Relaxed structures from a DFT study of these cases:
- trimethylgallium adsorbed on a full inhibitor layer of aniline (bound by aniline + OH* → C6H6N* + H2O; 4.5 per nm²) on amorphous Al2O3 with 7.2 OH per nm²
- the reaction O-H* + GaMe3 → O-GaMe2* + CH4 (GaMe3 = trimethylgallium) at a full inhibitor layer of aniline (bound by aniline + OH* → C6H6N* + H2O; 4.5 per nm²) on amorphous Al2O3 with 7.2 OH per nm²
- the reaction [C6H6N]* + GaMe3 → Me* + [C6H6N]GaMe2 (GaMe3 = trimethylgallium) at a full inhibitor layer of aniline (bound by aniline + OH* → C6H6N* + H2O; 4.5 per nm²) on amorphous Al2O3 with 7.2 OH per nm²
- trimethylgallium adsorbed on a full inhibitor layer of aniline (bound by aniline + OH* → C6H6N* + H2O; 4.5 per nm²), less one molecule per cell, on amorphous Al2O3 with 7.2 OH per nm²
- the reaction O-H* + GaMe3 → O-GaMe2* + CH4 (GaMe3 = trimethylgallium) at a full inhibitor layer of aniline (bound by aniline + OH* → C6H6N* + H2O; 4.5 per nm²), less one molecule per cell, on amorphous Al2O3 with 7.2 OH per nm²
- the reaction [C6H6N]* + GaMe3 → Me* + [C6H6N]GaMe2 (GaMe3 = trimethylgallium) at a full inhibitor layer of aniline (bound by aniline + OH* → C6H6N* + H2O; 4.5 per nm²), less one molecule per cell, on amorphous Al2O3 with 7.2 OH per nm²

They can include metastable forms and reference structures, such as a clean host or a free molecule. Learned potentials proposed many of the starting structures, and made any amorphous part.

A slab (Al36C33GaH48N5O56), relaxed in r2SCAN+rVV10 with the first 52 atoms held:
179
Lattice="10.3634 0 0 -0.0736 10.699 0 0 0 32.5" pbc="T T F"
H 0.559 4.656 6
H 9.607 0.713 6.199
H 5.632 10.403 6.731
O 0.467 5.129 6.829
O 9.748 10.666 6.761
H 9.216 6.821 7.071
O 5.081 10.394 7.52
H 5.85 3.325 7.611
H 1.074 0.032 7.696
O 8.667 6.339 7.703
O 9.895 2.857 7.856
O 7.309 9.059 7.923
O 7.394 1.112 8.008
O 5.21 2.731 8.013
O 2.407 3.369 8.13
Al 9.449 4.684 8.081
Al 1.776 5.05 8.104
O 2.843 6.349 8.106
Al 8.641 10.293 8.097
O 1.708 0.529 8.281
Al 1.059 2.227 8.485
Al 5.694 1.061 8.626
O 7.882 4.029 8.639
O 9.609 8.793 8.656
Al 8.473 2.212 8.85
Al 5.698 9.097 8.78
Al 8.071 7.672 8.858
O 3.776 9.044 9.201
Al 3.864 3.176 9.336
O 0.419 4.942 9.326
O 9.387 0.712 9.424
Al 3.141 7.388 9.432
O 4.031 1.361 9.509
O 6.329 7.542 9.528
Al 2.936 10.63 9.5
O 5.972 10.427 9.972
Al 6.879 4.149 10.114
O 0.801 2.328 10.245
O 5.134 4.168 10.174
Al 10.305 8.272 10.16
O 1.593 7.613 10.329
O 9.011 7.104 10.36
O 7.605 2.534 10.503
O 2.728 4.054 10.619
Al 0.226 0.58 10.739
O 4.096 6.629 10.674
Al 0.954 4.024 10.781
O 1.936 10.629 10.955
O 7.274 5.504 11.122
Al 5.875 6.843 11.183
O 9.971 9.604 11.252
Al 4.009 4.947 11.604
Al 5.879 10.106 11.635
Al 8.901 5.943 11.719
O 10.068 4.561 11.958
Al 8.007 1.812 12.093
Al 1.969 7.275 12.087
O 9.723 1.287 12.246
O 6.387 8.457 12.221
O 4.386 10.536 12.489
O 6.873 0.539 12.582
O 2.486 5.669 12.566
O 5.237 5.954 12.619
O 0.239 7.402 12.635
O 4.525 3.528 12.706
Al 2.55 10.377 12.671
Al 10.059 9.098 12.878
O 2.71 8.549 13.066
O 7.612 3.116 13.175
O 2.311 1.37 13.278
O 8.628 5.906 13.538
O 0.804 10.205 13.61
Al 5.993 3.351 13.725
Al 0.356 1.208 13.784
Al 3.503 2.533 13.753
Al 9.715 4.367 13.831
Al 7.083 8.547 13.921
Al 5.41 0.227 14.009
O 8.838 8.575 14.003
O 0.358 2.942 14.24
Al 2.295 5.352 14.302
Al 5.146 6.149 14.32
O 5.093 1.903 14.477
H 1.319 3.258 14.517
Al 9.983 7.048 14.523
O 0.589 5.544 14.581
O 2.66 3.722 14.669
O 6.491 7.158 14.795
O 6.699 10.061 14.836
O 6.038 4.702 14.904
O 3.511 6.565 14.883
O 4.089 9.812 14.887
Al 2.91 8.294 14.975
H 0.773 9.083 15.037
O 9.356 1.026 15.098
Al 7.64 5.588 15.092
O 1.006 8.142 15.17
O 8.693 4.111 15.358
H 2.794 0.701 15.669
Al 8.06 0.065 15.872
H 1.407 1.786 15.896
H 4.154 9.818 15.87
H 6.681 2.077 16.121
Al 9.124 2.565 16.101
N 8.823 6.729 16.078
H 8.39 7.645 16.256
C 2.069 1.08 16.382
N 7.434 1.718 16.711
H 1.468 0.25 16.756
H 3.82 4.27 16.814
N 3.059 8.636 16.857
H 9.595 9.279 17.012
N 8.607 9.51 17.031
H 5.118 6.932 17.141
H 2.344 9.306 17.12
H 2.111 4.396 17.172
H 0.903 6.881 17.31
H 5.578 3.487 17.447
C 9.201 6.273 17.389
N 10.178 2.871 17.571
H 10.315 3.877 17.63
C 3.066 4.035 17.564
H 6.025 9.634 17.676
H 7.215 5.564 17.772
Ga 2.916 2.094 17.872
C 0.111 6.455 17.916
C 4.537 7.097 18.043
C 3.446 7.976 18.006
C 7.067 2.072 18.066
C 8.207 5.718 18.192
H 10.212 0.235 18.296
C 6.077 3.022 18.29
C 8.052 9.234 18.287
H 3.295 4.595 18.468
C 6.683 9.393 18.509
H 4.785 0.59 18.59
C 0.382 2.286 18.689
H 8.461 0.76 19.015
C 0.302 0.914 19.007
C 3.851 0.883 19.073
C 7.704 1.506 19.159
H 5.799 5.874 19.239
C 4.926 6.506 19.231
C 2.785 8.225 19.223
H 9.914 8.708 19.198
H 1.938 8.904 19.217
H 3.184 10.683 19.226
C 0.346 6.142 19.251
H 1.244 4.113 19.394
C 8.858 8.873 19.369
C 8.446 5.401 19.518
C 1.09 3.075 19.623
C 5.695 3.338 19.589
H 4.867 4.013 19.747
H 1.337 6.294 19.653
C 6.159 9.273 19.785
H 5.101 9.428 19.934
H 4.105 1.303 20.043
H 7.661 4.968 20.123
C 9.7 5.637 20.057
C 0.731 0.432 20.234
C 4.252 6.745 20.424
C 3.181 7.63 20.409
C 7.367 1.866 20.454
H 0.521 10.083 20.462
C 8.327 8.729 20.639
C 6.343 2.774 20.678
C 1.526 2.584 20.846
C 6.972 8.947 20.861
H 9.904 5.391 21.093
C 1.321 1.258 21.182
H 7.895 1.401 21.278
H 4.586 6.284 21.346
H 2.642 7.857 21.324
H 2.038 3.257 21.526
H 8.98 8.451 21.459
H 6.039 3.031 21.687
H 6.55 8.847 21.853
H 1.651 0.86 22.134

A slab (Al36C25H36N4O56), relaxed in r2SCAN+rVV10 with the first 52 atoms held:
157
Lattice="10.3634 0 0 -0.0736 10.699 0 0 0 32.5" pbc="T T F"
H 0.559 4.656 6
H 9.607 0.713 6.199
H 5.632 10.403 6.731
O 0.467 5.129 6.829
O 9.748 10.666 6.761
H 9.216 6.821 7.071
O 5.081 10.394 7.52
H 5.85 3.325 7.611
H 1.074 0.032 7.696
O 8.667 6.339 7.703
O 9.895 2.857 7.856
O 7.309 9.059 7.923
O 7.394 1.112 8.008
O 5.21 2.731 8.013
O 2.407 3.369 8.13
Al 9.449 4.684 8.081
Al 1.776 5.05 8.104
O 2.843 6.349 8.106
Al 8.641 10.293 8.097
O 1.708 0.529 8.281
Al 1.059 2.227 8.485
Al 5.694 1.061 8.626
O 7.882 4.029 8.639
O 9.609 8.793 8.656
Al 8.473 2.212 8.85
Al 5.698 9.097 8.78
Al 8.071 7.672 8.858
O 3.776 9.044 9.201
Al 3.864 3.176 9.336
O 0.419 4.942 9.326
O 9.387 0.712 9.424
Al 3.141 7.388 9.432
O 4.031 1.361 9.509
O 6.329 7.542 9.528
Al 2.936 10.63 9.5
O 5.972 10.427 9.972
Al 6.879 4.149 10.114
O 0.801 2.328 10.245
O 5.134 4.168 10.174
Al 10.305 8.272 10.16
O 1.593 7.613 10.329
O 9.011 7.104 10.36
O 7.605 2.534 10.503
O 2.728 4.054 10.619
Al 0.226 0.58 10.739
O 4.096 6.629 10.674
Al 0.954 4.024 10.781
O 1.936 10.629 10.955
O 7.274 5.504 11.122
Al 5.875 6.843 11.183
O 9.971 9.604 11.252
Al 4.009 4.947 11.604
Al 5.875 10.063 11.624
Al 8.893 5.971 11.707
O 10.087 4.629 11.948
Al 8.058 1.684 12.056
Al 1.977 7.292 12.112
O 9.745 1.259 12.221
O 6.399 8.412 12.195
O 4.39 10.478 12.479
O 6.894 0.461 12.558
O 2.5 5.668 12.582
O 5.252 5.932 12.613
O 4.488 3.525 12.723
O 0.266 7.488 12.689
Al 2.549 10.362 12.668
Al 10.033 9.187 12.881
O 2.77 8.527 13.089
O 2.377 1.364 13.261
O 7.564 2.825 13.401
O 8.678 5.988 13.51
O 0.873 10.179 13.59
Al 3.453 2.56 13.824
Al 5.905 3.325 13.75
Al 9.907 4.555 13.81
Al 7.09 8.539 13.879
Al 5.316 0.19 14.011
O 8.838 8.659 14.037
Al 0.618 1.167 14.141
O 0.378 3.005 14.091
Al 2.381 5.368 14.331
Al 5.187 6.145 14.31
O 5.044 1.879 14.476
O 0.688 5.666 14.603
Al 10.062 7.177 14.567
H 1.165 3.263 14.66
O 9.189 0.973 14.83
O 2.748 3.776 14.819
O 6.535 7.15 14.778
O 6.588 9.986 14.815
O 6.113 4.699 14.864
O 3.577 6.588 14.89
H 0.896 9.17 14.897
O 3.938 9.928 14.941
Al 8.403 2.534 15.013
Al 2.939 8.307 15.023
Al 7.701 5.671 15.063
O 8.77 4.204 15.242
O 1.062 8.251 15.229
Al 8.013 0.014 15.746
H 4.066 9.945 15.914
C 1.395 1.105 16.031
H 2.49 1.101 16.112
H 6.236 1.837 16.091
N 8.893 6.779 16.093
N 7.223 1.734 16.322
H 8.459 7.68 16.321
H 1.06 0.209 16.576
H 1.074 1.95 16.656
N 3.181 8.554 16.915
H 1.062 6.268 17.007
H 4.811 6.406 17.031
H 9.692 9.6 16.968
N 8.681 9.671 17.015
H 2.519 9.268 17.211
C 9.308 6.24 17.374
H 9.518 1.784 17.717
C 7.376 2.027 17.725
C 0.275 6.031 17.709
H 6.137 9.504 17.785
H 5.269 2.328 18.036
C 4.351 6.678 17.972
C 3.482 7.783 18.022
H 7.274 6.181 18.07
C 8.634 1.975 18.317
C 8.313 5.97 18.314
C 8.229 9.393 18.306
C 6.249 2.278 18.503
C 6.859 9.352 18.586
H 5.32 5.093 19.027
C 0.606 5.548 18.972
C 4.644 5.938 19.108
H 10.197 9.138 19.13
H 1.649 5.396 19.221
C 2.939 8.102 19.284
C 9.133 9.137 19.344
H 2.27 8.955 19.361
C 8.644 5.513 19.578
C 8.751 2.113 19.692
C 6.378 2.425 19.878
C 9.978 5.295 19.909
C 6.411 9.082 19.871
H 9.731 2.049 20.147
H 5.346 9.042 20.06
H 7.859 5.333 20.302
C 4.097 6.269 20.344
C 3.241 7.365 20.416
C 7.626 2.323 20.479
H 5.494 2.601 20.479
C 8.678 8.86 20.622
H 10.241 4.933 20.896
C 7.315 8.835 20.898
H 4.337 5.692 21.228
H 2.799 7.648 21.365
H 9.397 8.652 21.407
H 7.722 2.414 21.554
H 6.958 8.614 21.896

A molecule (C8GaH12N), relaxed in r2SCAN+rVV10:
22
C8GaH12N
N 0.065 0.998 -0.135
C -0.406 0.195 0.894
C -0.826 0.767 2.104
C -1.299 -0.022 3.141
C -1.367 -1.404 3.006
C -0.954 -1.98 1.81
C -0.482 -1.199 0.766
H 0.017 1.978 0.107
H -0.776 1.845 2.224
H -1.616 0.449 4.064
H -1.735 -2.02 3.817
H -1.002 -3.056 1.683
H -0.174 -1.669 -0.159
Ga 0.81 0.659 -1.787
C 1.287 2.307 -2.711
H 2.354 2.321 -2.941
H 1.052 3.191 -2.118
H 0.754 2.38 -3.661
C 1.042 -1.162 -2.432
H 1.633 -1.75 -1.729
H 0.076 -1.657 -2.543
H 1.545 -1.17 -3.399

A slab (Al36C27GaH43N4O57), relaxed in r2SCAN+rVV10 with the first 52 atoms held:
168
Lattice="10.3634 0 0 -0.0736 10.699 0 0 0 30" pbc="T T F"
H 0.559 4.656 6
H 9.607 0.713 6.199
H 5.632 10.403 6.731
O 0.467 5.129 6.829
O 9.748 10.666 6.761
H 9.216 6.821 7.071
O 5.081 10.394 7.52
H 5.85 3.325 7.611
H 1.074 0.032 7.696
O 8.667 6.339 7.703
O 9.895 2.857 7.856
O 7.309 9.059 7.923
O 7.394 1.112 8.008
O 5.21 2.731 8.013
O 2.407 3.369 8.13
Al 9.449 4.684 8.081
Al 1.776 5.05 8.104
O 2.843 6.349 8.106
Al 8.641 10.293 8.097
O 1.708 0.529 8.281
Al 1.059 2.227 8.485
Al 5.694 1.061 8.626
O 7.882 4.029 8.639
O 9.609 8.793 8.656
Al 8.473 2.212 8.85
Al 5.698 9.097 8.78
Al 8.071 7.672 8.858
O 3.776 9.044 9.201
Al 3.864 3.176 9.336
O 0.419 4.942 9.326
O 9.387 0.712 9.424
Al 3.141 7.388 9.432
O 4.031 1.361 9.509
O 6.329 7.542 9.528
Al 2.936 10.63 9.5
O 5.972 10.427 9.972
Al 6.879 4.149 10.114
O 0.801 2.328 10.245
O 5.134 4.168 10.174
Al 10.305 8.272 10.16
O 1.593 7.613 10.329
O 9.011 7.104 10.36
O 7.605 2.534 10.503
O 2.728 4.054 10.619
Al 0.226 0.58 10.739
O 4.096 6.629 10.674
Al 0.954 4.024 10.781
O 1.936 10.629 10.955
O 7.274 5.504 11.122
Al 5.875 6.843 11.183
O 9.971 9.604 11.252
Al 4.009 4.947 11.604
Al 5.87 10.109 11.64
Al 8.891 5.927 11.718
O 10.06 4.542 11.954
Al 8.009 1.807 12.088
Al 2.001 7.279 12.081
O 9.728 1.302 12.219
O 6.365 8.452 12.213
O 4.378 10.549 12.515
O 6.863 0.547 12.582
O 2.483 5.651 12.559
O 5.252 5.954 12.609
O 0.288 7.43 12.653
Al 2.539 10.395 12.679
O 4.486 3.582 12.781
Al 10.106 9.132 12.897
O 2.743 8.548 13.07
O 7.618 3.104 13.18
O 2.317 1.42 13.341
O 8.621 5.92 13.528
O 0.885 10.236 13.533
Al 0.369 1.216 13.742
Al 6.014 3.389 13.745
Al 3.523 2.542 13.804
Al 9.687 4.342 13.84
Al 7.1 8.519 13.894
Al 5.409 0.229 14.023
O 8.842 8.605 13.95
Al 2.268 5.405 14.299
Al 5.182 6.167 14.31
O 0.221 2.88 14.383
Al 9.966 7.025 14.423
O 5.1 1.917 14.483
O 0.567 5.5 14.524
O 2.611 3.723 14.8
O 3.532 6.569 14.81
O 6.517 7.166 14.832
O 6.678 10.014 14.811
H 1.656 3.357 14.865
O 6.042 4.723 14.909
Al 2.883 8.317 14.949
O 9.447 0.842 15.019
O 4.023 9.886 14.958
Al 7.655 5.638 15.234
O 1.021 8.005 15.169
O 8.654 4.154 15.374
H 6.776 2.015 15.833
Al 9.288 2.537 15.816
Al 8.048 10.683 15.782
O 8.934 6.773 15.931
H 4.251 9.855 15.901
H 0.922 7.953 16.132
H 1.902 1.449 16.254
H 8.679 7.616 16.363
N 7.497 1.671 16.465
N 3.055 8.409 16.845
H 3.556 5.754 16.949
N 8.579 9.461 17.048
H 5.207 2.885 17.07
H 5.949 9.069 17.093
H 2.785 9.324 17.2
C 1.876 1.378 17.339
H 9.56 9.539 17.304
N 10.182 2.672 17.409
H 3.799 0.442 17.458
H 5.816 5.715 17.5
C 2.791 6.093 17.632
H 7.377 4.83 17.695
C 2.492 7.468 17.71
C 6.996 1.926 17.773
C 5.778 2.58 17.941
H 7.312 6.611 17.911
C 2.934 0.788 18.015
C 0.811 1.976 18.046
C 6.768 5.674 18.032
H 9.658 3.221 18.082
C 6.414 9.043 18.073
C 7.804 9.188 18.184
H 2.384 4.116 18.331
C 2.146 5.17 18.441
C 1.563 7.862 18.695
H 8.664 1.023 18.783
H 1.355 8.924 18.813
C 7.723 1.541 18.903
H 4.569 8.66 19.073
C 5.303 2.868 19.214
C 5.638 8.79 19.193
H 4.349 3.367 19.324
C 2.954 0.696 19.403
C 1.216 5.574 19.39
C 8.389 9.046 19.447
C 0.846 1.875 19.454
C 0.947 6.931 19.521
H 9.462 9.169 19.545
H 3.795 0.242 19.91
H 0.037 2.321 20.025
H 0.727 4.85 20.03
Ga 6.477 5.455 19.993
C 1.89 1.243 20.112
C 7.239 1.817 20.171
C 6.034 2.495 20.339
H 4.072 6.355 20.31
H 0.243 7.268 20.273
C 6.227 8.665 20.449
H 8.752 4.386 20.483
C 7.609 8.789 20.563
C 4.757 5.75 20.904
H 7.811 1.502 21.036
C 8.119 5.093 21.023
H 4.255 4.805 21.121
H 1.878 1.192 21.196
H 8.69 6.014 21.156
H 5.657 2.708 21.332
H 5.617 8.478 21.322
H 8.084 8.693 21.534
H 4.931 6.249 21.86
H 7.903 4.679 22.009

A slab (Al36C27GaH43N4O57), relaxed in r2SCAN+rVV10 with the first 52 atoms held:
168
Lattice="10.3634 0 0 -0.0736 10.699 0 0 0 30" pbc="T T F"
H 0.559 4.656 6
H 9.607 0.713 6.199
H 5.632 10.403 6.731
O 0.467 5.129 6.829
O 9.748 10.666 6.761
H 9.216 6.821 7.071
O 5.081 10.394 7.52
H 5.85 3.325 7.611
H 1.074 0.032 7.696
O 8.667 6.339 7.703
O 9.895 2.857 7.856
O 7.309 9.059 7.923
O 7.394 1.112 8.008
O 5.21 2.731 8.013
O 2.407 3.369 8.13
Al 9.449 4.684 8.081
Al 1.776 5.05 8.104
O 2.843 6.349 8.106
Al 8.641 10.293 8.097
O 1.708 0.529 8.281
Al 1.059 2.227 8.485
Al 5.694 1.061 8.626
O 7.882 4.029 8.639
O 9.609 8.793 8.656
Al 8.473 2.212 8.85
Al 5.698 9.097 8.78
Al 8.071 7.672 8.858
O 3.776 9.044 9.201
Al 3.864 3.176 9.336
O 0.419 4.942 9.326
O 9.387 0.712 9.424
Al 3.141 7.388 9.432
O 4.031 1.361 9.509
O 6.329 7.542 9.528
Al 2.936 10.63 9.5
O 5.972 10.427 9.972
Al 6.879 4.149 10.114
O 0.801 2.328 10.245
O 5.134 4.168 10.174
Al 10.305 8.272 10.16
O 1.593 7.613 10.329
O 9.011 7.104 10.36
O 7.605 2.534 10.503
O 2.728 4.054 10.619
Al 0.226 0.58 10.739
O 4.096 6.629 10.674
Al 0.954 4.024 10.781
O 1.936 10.629 10.955
O 7.274 5.504 11.122
Al 5.875 6.843 11.183
O 9.971 9.604 11.252
Al 4.009 4.947 11.604
Al 5.859 10.108 11.638
Al 8.901 5.921 11.704
O 10.063 4.529 11.951
Al 8.004 1.803 12.088
Al 1.999 7.282 12.076
O 9.724 1.301 12.227
O 6.358 8.46 12.224
O 4.375 10.566 12.51
O 6.86 0.542 12.583
O 2.496 5.665 12.569
O 5.242 5.963 12.621
O 0.279 7.407 12.63
Al 2.541 10.404 12.674
O 4.483 3.579 12.779
Al 10.109 9.115 12.896
O 2.731 8.555 13.063
O 7.604 3.109 13.166
O 2.319 1.414 13.354
O 8.62 5.893 13.502
O 0.881 10.229 13.535
Al 6.005 3.383 13.746
Al 0.352 1.199 13.761
Al 3.526 2.538 13.811
Al 9.7 4.308 13.829
Al 7.099 8.546 13.912
O 8.843 8.565 13.938
Al 5.44 0.233 14.017
Al 2.264 5.424 14.302
Al 5.158 6.19 14.324
O 0.23 2.862 14.399
Al 9.949 7.001 14.409
O 5.106 1.917 14.487
O 0.558 5.482 14.513
O 2.623 3.745 14.787
O 6.521 7.166 14.819
O 6.72 10.049 14.836
H 1.68 3.368 14.874
O 6.037 4.734 14.905
O 3.512 6.592 14.875
Al 2.845 8.356 14.944
O 4.127 9.808 14.921
O 9.437 0.83 15.05
Al 7.662 5.613 15.11
O 0.984 7.977 15.121
O 8.65 4.132 15.352
Al 9.314 2.533 15.846
Al 8.118 0.013 15.875
H 6.813 2.09 15.935
O 8.896 6.715 15.913
H 4.372 9.732 15.86
H 1.898 1.517 16.005
H 0.866 8.074 16.077
H 8.593 7.549 16.316
N 7.534 1.72 16.551
N 2.844 8.706 16.799
H 4.095 0.921 16.9
H 2.75 9.696 17.013
C 2.069 1.578 17.075
H 2.863 6.047 17.139
N 8.474 9.429 17.11
H 5.757 3.596 17.163
N 10.236 2.574 17.428
H 9.437 9.291 17.401
C 3.305 1.205 17.589
H 5.974 10.207 17.638
C 2.247 7.993 17.83
C 1.053 2.076 17.915
C 7.152 2.123 17.87
C 2.301 6.588 17.892
C 6.22 3.149 18.037
C 7.576 8.803 17.984
C 6.266 9.282 18.13
H 9.685 2.957 18.188
H 8.963 7.284 18.629
C 7.948 7.657 18.707
H 8.449 0.736 18.881
C 1.705 5.893 18.935
C 5.354 8.628 18.942
C 1.568 8.663 18.87
H 1.525 9.75 18.857
C 3.558 1.221 18.953
C 7.728 1.537 19
H 1.771 4.809 18.95
H 4.352 9.024 19.046
H 4.525 0.933 19.342
C 1.322 2.067 19.302
C 5.867 3.581 19.309
H 5.128 4.367 19.416
C 7.029 6.999 19.506
C 5.72 7.472 19.63
C 2.539 1.641 19.806
C 0.995 7.96 19.92
H 0.548 2.419 19.979
H 7.335 6.106 20.039
C 1.051 6.569 19.96
H 4.982 6.926 20.205
C 7.375 1.98 20.268
C 6.447 3.004 20.432
H 0.489 8.507 20.707
H 0.598 6.024 20.779
H 8.147 9.714 20.806
H 2.706 1.645 20.877
H 7.822 1.505 21.134
H 5.096 0.217 21.447
H 6.168 3.336 21.425
H 3.811 9.62 21.512
C 8.024 9.248 21.786
H 8.714 8.406 21.854
C 4.715 10.015 21.982
Ga 6.159 8.677 22.061
H 8.307 9.983 22.545
H 6.466 6.16 22.565
H 4.768 6.62 22.799
C 5.802 6.945 22.933
H 4.448 10.305 23.003
H 5.978 7.039 24.009

A slab (Al36C27GaH43N4O57), relaxed in r2SCAN+rVV10 with the first 52 atoms held:
168
Lattice="10.3634 0 0 -0.0736 10.699 0 0 0 30" pbc="T T F"
H 0.559 4.656 6
H 9.607 0.713 6.199
H 5.632 10.403 6.731
O 0.467 5.129 6.829
O 9.748 10.666 6.761
H 9.216 6.821 7.071
O 5.081 10.394 7.52
H 5.85 3.325 7.611
H 1.074 0.032 7.696
O 8.667 6.339 7.703
O 9.895 2.857 7.856
O 7.309 9.059 7.923
O 7.394 1.112 8.008
O 5.21 2.731 8.013
O 2.407 3.369 8.13
Al 9.449 4.684 8.081
Al 1.776 5.05 8.104
O 2.843 6.349 8.106
Al 8.641 10.293 8.097
O 1.708 0.529 8.281
Al 1.059 2.227 8.485
Al 5.694 1.061 8.626
O 7.882 4.029 8.639
O 9.609 8.793 8.656
Al 8.473 2.212 8.85
Al 5.698 9.097 8.78
Al 8.071 7.672 8.858
O 3.776 9.044 9.201
Al 3.864 3.176 9.336
O 0.419 4.942 9.326
O 9.387 0.712 9.424
Al 3.141 7.388 9.432
O 4.031 1.361 9.509
O 6.329 7.542 9.528
Al 2.936 10.63 9.5
O 5.972 10.427 9.972
Al 6.879 4.149 10.114
O 0.801 2.328 10.245
O 5.134 4.168 10.174
Al 10.305 8.272 10.16
O 1.593 7.613 10.329
O 9.011 7.104 10.36
O 7.605 2.534 10.503
O 2.728 4.054 10.619
Al 0.226 0.58 10.739
O 4.096 6.629 10.674
Al 0.954 4.024 10.781
O 1.936 10.629 10.955
O 7.274 5.504 11.122
Al 5.875 6.843 11.183
O 9.971 9.604 11.252
Al 4.009 4.947 11.604
Al 5.871 10.109 11.639
Al 8.892 5.929 11.718
O 10.059 4.543 11.952
Al 8.01 1.806 12.087
Al 2 7.278 12.08
O 9.727 1.3 12.219
O 6.367 8.453 12.214
O 4.379 10.548 12.514
O 6.863 0.548 12.582
O 2.483 5.651 12.559
O 5.251 5.954 12.609
O 0.286 7.428 12.651
Al 2.54 10.393 12.678
O 4.486 3.581 12.781
Al 10.107 9.13 12.896
O 2.742 8.547 13.069
O 7.621 3.103 13.179
O 2.318 1.418 13.344
O 8.619 5.92 13.528
O 0.887 10.233 13.531
Al 0.372 1.215 13.74
Al 6.016 3.388 13.744
Al 3.524 2.541 13.806
Al 9.684 4.34 13.836
Al 7.102 8.518 13.895
Al 5.411 0.229 14.022
O 8.843 8.604 13.952
Al 2.267 5.405 14.298
Al 5.183 6.167 14.31
O 0.219 2.88 14.374
Al 9.965 7.023 14.424
O 5.101 1.916 14.483
O 0.566 5.499 14.521
O 2.611 3.723 14.799
O 3.532 6.569 14.811
O 6.518 7.166 14.832
O 6.682 10.016 14.811
H 1.658 3.358 14.866
O 6.043 4.722 14.905
Al 2.881 8.317 14.946
O 9.457 0.839 15.025
O 4.027 9.883 14.956
Al 7.655 5.636 15.233
O 1.019 8.002 15.166
O 8.654 4.153 15.372
H 6.783 2.013 15.833
Al 9.294 2.537 15.813
Al 8.053 10.682 15.783
O 8.936 6.766 15.935
H 4.257 9.848 15.899
H 0.92 7.952 16.129
H 1.898 1.408 16.276
H 8.68 7.607 16.369
N 7.504 1.671 16.464
N 3.043 8.421 16.843
H 3.547 5.77 16.945
H 5.205 2.865 17.066
H 5.944 9.102 17.093
N 8.578 9.461 17.053
H 2.767 9.337 17.19
H 9.558 9.535 17.311
C 1.871 1.369 17.362
N 10.203 2.703 17.395
H 3.778 0.402 17.509
H 5.79 5.67 17.486
C 2.789 6.107 17.635
H 7.385 4.851 17.683
C 2.49 7.481 17.716
C 7.005 1.93 17.773
C 5.781 2.574 17.939
H 7.248 6.632 17.88
H 9.706 3.307 18.042
C 6.744 5.675 18.014
C 2.919 0.78 18.055
C 0.818 2.005 18.052
C 6.406 9.068 18.074
C 7.797 9.197 18.188
H 2.389 4.13 18.336
C 2.153 5.183 18.449
C 1.573 7.876 18.712
H 8.687 1.056 18.787
H 1.367 8.938 18.834
C 7.74 1.564 18.904
H 4.554 8.704 19.069
C 5.307 2.868 19.21
C 5.624 8.822 19.192
H 4.349 3.36 19.318
C 2.94 0.729 19.444
C 1.231 5.587 19.407
C 0.852 1.943 19.463
C 0.965 6.944 19.543
C 8.377 9.046 19.452
H 9.452 9.153 19.551
H 3.775 0.279 19.964
H 0.05 2.418 20.019
Ga 6.473 5.463 19.977
C 1.887 1.317 20.139
H 0.749 4.863 20.052
C 7.255 1.845 20.171
C 6.044 2.512 20.336
H 4.086 6.399 20.325
H 0.269 7.28 20.304
H 8.769 4.426 20.448
C 6.209 8.69 20.449
C 7.592 8.796 20.566
C 4.76 5.762 20.9
H 7.832 1.544 21.038
C 8.123 5.114 20.997
H 4.236 4.822 21.088
H 8.679 6.043 21.142
H 1.88 1.301 21.223
H 5.667 2.73 21.328
H 5.595 8.504 21.32
H 8.063 8.691 21.537
H 4.943 6.229 21.87
H 7.916 4.684 21.978
